Relaxed structures: ZrGe2 on Ga2AsSb(110)

The contact is strained to fit the semiconductor's face, in one or more orientations, and the learned potential PET-MAD chose the terminations. DFT then relaxed each cell, with the semiconductor's middle held.

A periodic cell with two interfaces (As27Ga51Ge39Sb24Zr25), relaxed in r2SCAN:
166
Lattice="8.3514 5.9053 0 -8.3514 5.9053 0 -1.9675 -4.4544 38.3368" pbc="T T T"
Sb -2.088 1.476 1.044
Sb 2.088 1.476 1.044
Ga -8.351 5.803 1.044
Ga -4.176 5.803 1.044
Ga 0 5.803 1.044
Ga 4.176 5.803 1.044
Sb -2.088 7.381 1.044
Sb 2.088 7.381 1.044
Ga -2.088 3.055 3.132
Ga 2.088 3.055 3.132
As -4.176 4.429 3.132
As 0 4.429 3.132
As 4.176 4.429 3.132
Ga -2.088 8.96 3.132
Ga 2.088 8.96 3.132
As 0 10.334 3.132
Ga 0 -0.103 5.22
Sb -2.088 1.476 5.22
Sb 2.088 1.476 5.22
Ga -4.176 5.803 5.22
Ga 0 5.803 5.22
Ga 4.176 5.803 5.22
Sb -2.088 7.381 5.22
Sb 2.088 7.381 5.22
As 4.207 4.221 7.049
Ga -2.172 3.118 7.243
As -0.051 4.35 7.22
Ga -1.982 8.925 7.326
As 0.053 10.34 7.278
Ga 2.057 2.958 7.369
As -4.153 4.571 7.351
Ga 2.179 9.018 7.538
Ga 4.326 5.889 8.738
Ga 0.034 0.045 9.229
Sb -2.167 1.604 9.398
Ga -0.427 5.344 9.449
Sb 2.181 1.614 9.698
Ga -4.13 5.707 9.673
Sb -2.128 7.589 9.693
As -6.347 3.248 10.129
Sb 2.12 5.76 10.098
Ga 4.253 4.118 10.523
Ga -4.01 3.389 10.905
As -0.576 3.623 11.343
As -0.673 -0.595 11.517
Ga -0.483 7.397 11.808
Zr -6.191 5.412 12.093
Zr 2.148 3.394 12.198
Zr 2.292 7.497 12.304
Zr -2.415 1.543 12.446
Zr 5.89 3.409 12.502
Zr -2.501 5.367 12.456
Ge 0.321 1.414 13.132
Ge 0.304 5.372 13.12
Ge 0.333 9.394 13.148
Ge 3.899 5.409 13.212
Ge -4.479 7.344 13.177
Ge -4.571 3.54 13.47
Ge -2.288 -0.462 14.425
Ge -2.223 3.452 14.413
Ge -2.273 7.335 14.393
Ge 1.133 3.413 14.816
Ge -7.206 5.454 14.812
Ge 1.15 7.389 14.868
Zr 3.909 3.441 15.439
Zr -4.422 1.503 15.502
Zr -4.436 5.43 15.508
Zr -0.801 1.481 15.789
Zr -0.806 5.411 15.787
Zr -0.817 9.363 15.77
Ge 1.991 5.393 16.435
Ge 1.984 1.477 16.454
Ge -6.381 3.452 16.486
Ge -3.028 3.454 16.899
Ge 5.306 5.43 16.882
Ge -3.011 7.373 16.869
Ge -0.605 -0.488 17.741
Ge -0.579 7.387 17.734
Ge -0.597 3.456 17.752
Ge 2.792 3.44 18.124
Ge -5.58 1.512 18.178
Ge -5.584 5.403 18.172
Zr 5.575 3.44 18.782
Zr -2.82 1.503 18.901
Zr -2.81 5.401 18.888
Zr 0.836 1.462 19.108
Zr 0.856 5.429 19.099
Zr -7.525 3.46 19.154
Ge 3.613 1.452 19.789
Ge 3.617 5.402 19.806
Ge -4.768 3.46 19.912
Ge -1.344 -0.467 20.218
Ge -1.314 7.344 20.192
Ge -1.358 3.462 20.259
Ge 1.013 3.425 21.096
Ge 0.874 -0.437 21.347
Ge 4.432 3.411 21.32
Ge 0.915 7.366 21.337
Ge -3.923 1.461 21.578
Ge -3.891 5.483 21.605
Zr -1.129 -2.497 22.046
Zr -1.098 1.519 22.2
Zr -1.026 5.426 22.208
Zr 2.505 1.497 22.392
Zr 2.523 5.306 22.412
Zr -5.939 3.498 22.551
Ge -2.92 3.5 23.036
Ge -3.017 -0.874 23.243
Ge -2.986 7.516 23.244
Ga 0.593 3.451 23.747
Ga 3.566 3.309 24.327
As -6.53 1.165 24.406
Ga 0.221 -1.667 24.483
Zr -3.911 1.466 24.468
As 2.233 -0.085 24.717
As -1.38 0.377 24.738
As -1.996 5.878 24.871
Ga -4.06 4.565 25.063
Sb 0.247 3.062 26.563
Sb 4.251 2.867 26.827
Ga 2.158 1.256 26.924
Ga -6.206 1.43 26.865
Sb -8.248 3.048 26.859
Ga -1.926 7.306 26.903
Ga -1.761 1.458 26.995
Sb -3.996 2.888 27.085
Ga 0.152 4.466 28.823
Ga -4.079 -1.37 28.868
As -6.156 -0.016 28.906
Ga 0.099 -1.399 28.989
As -1.96 -0.017 28.973
As 2.183 -0.047 29.018
As -1.919 5.895 28.957
Ga -4.028 4.611 29.094
Ga -6.152 1.336 31.016
Ga -1.95 1.355 31.046
Sb -8.233 2.914 31.048
Sb 0.125 2.947 30.983
Sb 4.307 2.954 30.988
Ga -1.965 7.256 31.045
Ga 2.213 1.376 31.055
Sb -4.053 2.905 31.063
Ga -4.055 -1.399 33.117
Ga 0.12 -1.399 33.117
As -6.143 -0.025 33.117
As -1.968 -0.025 33.117
As 2.208 -0.025 33.117
Ga -4.055 4.506 33.117
Ga 0.12 4.506 33.117
As -1.968 5.88 33.117
Ga -6.143 1.348 35.205
Ga -1.968 1.348 35.205
Ga 2.208 1.348 35.205
Sb -8.231 2.927 35.205
Sb -4.055 2.927 35.205
Sb 0.12 2.927 35.205
Sb 4.296 2.927 35.205
Ga -1.968 7.254 35.205
Ga -4.055 -1.399 37.293
Ga 0.12 -1.399 37.293
As -6.143 -0.025 37.293
As -1.968 -0.025 37.293
As 2.208 -0.025 37.293
Ga -4.055 4.506 37.293
Ga 0.12 4.506 37.293
As -1.968 5.88 37.293

A periodic cell with two interfaces (As27Ga50Ge34Sb24Zr26), relaxed in r2SCAN:
161
Lattice="8.3514 0 0 0 11.8105 0 3.7307 -4.1483 37.947" pbc="T T T"
Ga 4.176 -0.103 1.044
Ga 8.351 -0.103 1.044
Sb 2.088 1.476 1.044
Sb 6.264 1.476 1.044
Ga 4.176 5.803 1.044
Ga 8.351 5.803 1.044
Sb 2.088 7.381 1.044
Sb 6.264 7.381 1.044
Ga 2.088 3.055 3.132
Ga 6.264 3.055 3.132
As 4.176 4.429 3.132
As 8.351 4.429 3.132
Ga 2.088 8.96 3.132
Ga 6.264 8.96 3.132
As 4.176 10.334 3.132
As 8.351 10.334 3.132
Ga 4.176 -0.103 5.22
Ga 8.351 -0.103 5.22
Sb 2.088 1.476 5.22
Sb 6.264 1.476 5.22
Ga 4.176 5.803 5.22
Ga 8.351 5.803 5.22
Sb 2.088 7.381 5.22
Sb 6.264 7.381 5.22
As 8.39 10.169 7.095
As 8.25 4.372 7.168
Ga 6.086 3.086 7.312
As 4.049 4.511 7.338
Ga 6.192 8.943 7.327
Ga 2.285 9.035 7.283
Ga 2.021 3.04 7.354
As 4.262 10.495 7.46
Ga 8.27 -0.114 8.937
Ga 8.393 6.045 8.935
Sb 2.072 1.399 9.441
Sb 6.027 1.395 9.428
Ga 4.084 5.952 9.412
Sb 1.963 7.742 9.592
Sb 6.234 7.507 9.658
Zr 5.452 10.402 10.29
Ga 8.117 2.258 10.828
As 8.685 4.669 10.889
As 7.957 10.464 11.057
As 4.28 4.458 11.45
Ga 4.007 0.584 11.598
Ga 4.183 8.353 11.695
Zr 2.099 10.228 11.985
Zr 2.149 2.686 12.198
Zr 2.199 6.235 12.178
Zr 7.096 8.399 12.762
Zr 7.165 0.559 12.887
Zr 7.068 4.356 12.985
Ga 4.928 -1.415 13.219
Ge 4.868 6.357 13.197
Ge 4.85 2.421 13.276
Ge 1.83 0.482 13.888
Ge 1.806 8.363 13.927
Ge 1.685 4.457 14.202
Ge 8.32 -1.477 14.405
Ge 8.314 6.422 14.361
Ge 8.396 2.468 14.474
Ge 5.313 8.422 14.994
Ge 5.284 0.488 15.053
Ge 5.234 4.44 15.119
Zr 3.058 -1.458 15.55
Zr 3.061 2.439 15.615
Zr 3.083 6.431 15.604
Zr 7.992 0.491 16.419
Zr 7.958 4.467 16.394
Zr 8.006 8.376 16.372
Ge 5.757 -1.472 16.841
Ge 5.759 2.471 16.896
Ge 5.762 6.428 16.858
Ge 2.679 0.484 17.565
Ge 2.666 4.438 17.594
Ge 2.672 8.394 17.569
Ge 9.314 6.419 17.946
Ge 9.299 -1.451 17.979
Ge 9.298 2.474 17.983
Ge 6.214 0.47 18.671
Ge 6.201 4.447 18.682
Ge 6.229 8.395 18.655
Zr 3.963 2.462 19.149
Zr 3.993 -1.491 19.16
Zr 3.998 6.434 19.166
Zr 8.921 8.389 19.948
Zr 8.895 0.536 20.002
Zr 8.864 4.441 19.964
Ge 6.717 -1.434 20.491
Ge 6.674 2.437 20.492
Ge 6.755 6.482 20.45
Ge 3.608 0.49 21.078
Ge 3.638 4.448 21.113
Ge 3.685 8.343 21.187
Ge 10.285 6.408 21.416
Ge 10.173 -1.481 21.559
Ge 10.201 2.553 21.595
As 7.133 4.313 22.316
Ge 7.075 0.5 22.373
Ge 7.174 8.374 22.445
Zr 4.871 -1.406 22.614
Zr 4.797 2.421 22.641
Zr 5.004 6.286 22.635
Zr 9.877 0.532 23.335
Zr 9.925 8.269 23.41
Zr 9.856 4.627 23.459
Ga 7.966 -1.512 24.08
Ga 7.992 2.55 24.155
As 7.757 6.426 24.202
As 3.926 0.597 24.58
As 3.375 6.582 24.749
Ga 3.449 -1.948 24.846
Ga 3.966 4.148 24.79
Zr 6.497 0.471 25.241
Sb 5.812 -2.431 26.314
Sb 5.996 3.29 26.284
Sb 10.033 3.317 26.257
Ga 7.785 7.536 26.407
Sb 9.953 -2.663 26.615
Ga 3.795 1.771 26.828
Ga 3.729 7.607 26.93
As 7.796 0.504 28.348
Ga 10.077 4.81 28.444
As 7.988 6.22 28.548
Ga 5.866 -1.017 28.589
Ga 9.801 -0.904 28.571
Ga 6.001 4.757 28.563
As 3.686 0.248 28.712
As 3.873 6.07 28.765
Sb 5.849 -2.668 30.628
Sb 9.998 -2.633 30.591
Ga 7.895 1.614 30.588
Sb 9.95 3.259 30.592
Ga 3.692 1.704 30.703
Sb 5.837 3.203 30.656
Ga 3.755 7.592 30.702
Ga 7.939 7.569 30.652
Ga 5.819 -1.093 32.727
Ga 9.994 -1.093 32.727
As 3.731 0.281 32.727
As 7.906 0.281 32.727
Ga 5.819 4.812 32.727
Ga 9.994 4.812 32.727
As 3.731 6.186 32.727
As 7.906 6.186 32.727
Sb 5.819 -2.672 34.815
Sb 9.994 -2.672 34.815
Ga 3.731 1.654 34.815
Ga 7.906 1.654 34.815
Sb 5.819 3.233 34.815
Sb 9.994 3.233 34.815
Ga 3.731 7.56 34.815
Ga 7.906 7.56 34.815
Ga 5.819 -1.093 36.903
Ga 9.994 -1.093 36.903
As 3.731 0.281 36.903
As 7.906 0.281 36.903
Ga 5.819 4.812 36.903
Ga 9.994 4.812 36.903
As 3.731 6.186 36.903
As 7.906 6.186 36.903
